Relaxed surfaces of WGaB (Cmcm)

Miller indices refer to the conventional cell with roughly a = 3.2 Å, b = 14.3 Å, c = 3.1 Å. A slab's termination, or an adsorbate's site, needn't be the most stable one. Unless it was free, the lattice is the bulk crystal's, which may come from another functional.

A (010) slab (4 B, 4 Ga and 4 W atoms), relaxed in r2SCAN:
12
Lattice="3.1374 0 0 0 3.2244 0 0 0 27.1821" pbc="T T F"
Ga 0.784 0 7.282
W 2.353 1.612 8.951
B 0.784 0 9.659
B 2.353 0 10.605
W 0.784 1.612 11.387
Ga 2.353 0 12.927
Ga 0.784 1.612 14.255
W 2.353 0 15.795
B 0.784 1.612 16.577
B 2.353 1.612 17.523
W 0.784 0 18.231
Ga 2.353 1.612 19.9

A (170) slab (14 B, 14 Ga and 14 W atoms), relaxed in r2SCAN:
42
Lattice="3.1374 0 0 0 13.2156 0 0 0 26.2039" pbc="T T F"
Ga 2.353 7.578 7.448
B 0.784 3.129 7.799
B 2.353 3.795 7.751
W 0.784 5.465 8.031
Ga 0.784 12.542 8.122
W 2.353 1.581 8.243
Ga 2.353 10.336 8.789
B 2.353 6.398 9.47
W 0.784 8.112 9.698
W 2.353 4.15 10.033
Ga 0.784 1.908 10.317
B 0.784 5.844 10.258
Ga 2.353 12.935 10.445
B 2.353 9.088 11.091
W 0.784 10.804 11.22
W 2.353 6.826 11.726
B 0.784 8.605 11.938
Ga 0.784 4.595 12.145
Ga 2.353 2.51 12.294
B 2.353 11.799 12.679
W 0.784 0.33 12.808
W 2.353 9.587 13.395
B 0.784 11.333 13.524
Ga 0.784 7.406 13.91
Ga 2.353 5.321 14.059
B 2.353 1.311 14.266
W 0.784 3.091 14.478
W 2.353 12.327 14.984
B 0.784 0.828 15.113
Ga 0.784 10.196 15.759
B 2.353 4.072 15.946
Ga 2.353 8.008 15.887
W 0.784 5.766 16.171
W 2.353 1.804 16.505
B 0.784 3.518 16.734
Ga 0.784 12.796 17.415
W 0.784 8.335 17.961
Ga 2.353 10.59 18.082
W 2.353 4.451 18.173
B 2.353 6.788 18.404
B 0.784 6.121 18.453
Ga 0.784 2.338 18.756

A (061) slab (12 B, 12 Ga and 12 W atoms), relaxed in r2SCAN:
36
Lattice="3.2244 0 0 1.6122 11.6567 0 0 0 25.7118" pbc="T T F"
Ga 3.224 4.451 7.489
B 3.224 8.174 7.544
W 1.612 6.583 7.887
Ga 3.224 11.557 8.545
W 1.612 9.245 8.698
Ga 3.224 2.061 8.923
B 3.224 7.64 9.219
B 3.224 5.845 9.412
W 1.612 4.22 9.761
W 1.612 6.923 10.701
Ga 1.612 11.279 10.779
Ga 3.224 9.195 10.866
B 3.224 5.189 11.09
B 3.224 3.38 11.189
W 1.612 1.725 11.393
W 1.612 4.383 12.621
B 3.224 2.682 12.835
Ga 1.612 8.638 12.823
B 3.224 0.879 12.877
Ga 3.224 6.58 12.888
W 3.224 10.835 13.091
W 1.612 1.836 14.319
B 3.224 0.181 14.522
B 1.612 10.028 14.622
Ga 1.612 6.023 14.846
Ga 3.224 3.939 14.933
W 3.224 8.295 15.011
W 3.224 10.998 15.95
B 1.612 9.373 16.3
B 1.612 7.577 16.493
Ga 3.224 1.5 16.788
W 3.224 5.972 17.014
Ga 1.612 3.661 17.166
W 3.224 8.634 17.825
B 1.612 7.044 18.168
Ga 1.612 10.767 18.223

A (010) slab (16 B, 16 Ga and 16 W atoms), relaxed in r2SCAN with the first 16 atoms held:
48
Lattice="6.2748 0 0 3.1374 6.4488 0 0 0 28.4935" pbc="T T F"
B 2.353 1.612 11.925
B 5.49 1.612 11.925
B 2.353 4.837 11.925
B 5.49 4.837 11.925
W 0.784 0 12.705
W 3.922 0 12.705
W 3.922 3.224 12.705
W 7.059 3.224 12.705
Ga 2.353 1.612 14.247
Ga 5.49 1.612 14.247
Ga 2.353 4.837 14.247
Ga 5.49 4.837 14.247
Ga 0.784 0 15.558
Ga 3.922 0 15.558
Ga 3.922 3.224 15.558
Ga 7.059 3.224 15.558
Ga 8.628 6.443 7.069
Ga 3.946 1.594 8.497
Ga 7.035 1.594 8.497
Ga 3.903 4.853 8.495
Ga 7.078 4.853 8.495
W 2.353 0 10.291
W 5.49 0 10.313
W 2.353 3.209 10.255
W 5.49 3.238 10.255
B 3.923 1.616 10.959
B 7.058 1.616 10.959
B 3.921 4.833 10.958
B 7.06 4.833 10.958
W 2.353 1.612 17.113
W 5.49 1.611 17.095
W 2.353 4.837 17.114
W 5.49 4.837 17.094
B 0.785 0 17.881
B 3.921 0 17.881
B 3.908 3.224 17.891
B 7.073 3.224 17.891
B 5.49 0.016 18.81
B 5.49 3.225 18.793
B 5.49 6.433 18.811
B 2.353 3.224 18.918
W 3.926 1.617 19.545
W 7.054 1.617 19.545
W 3.927 4.832 19.545
W 7.054 4.832 19.545
Ga 2.353 0.11 21.14
Ga 5.49 3.225 21.098
Ga 8.628 6.338 21.139
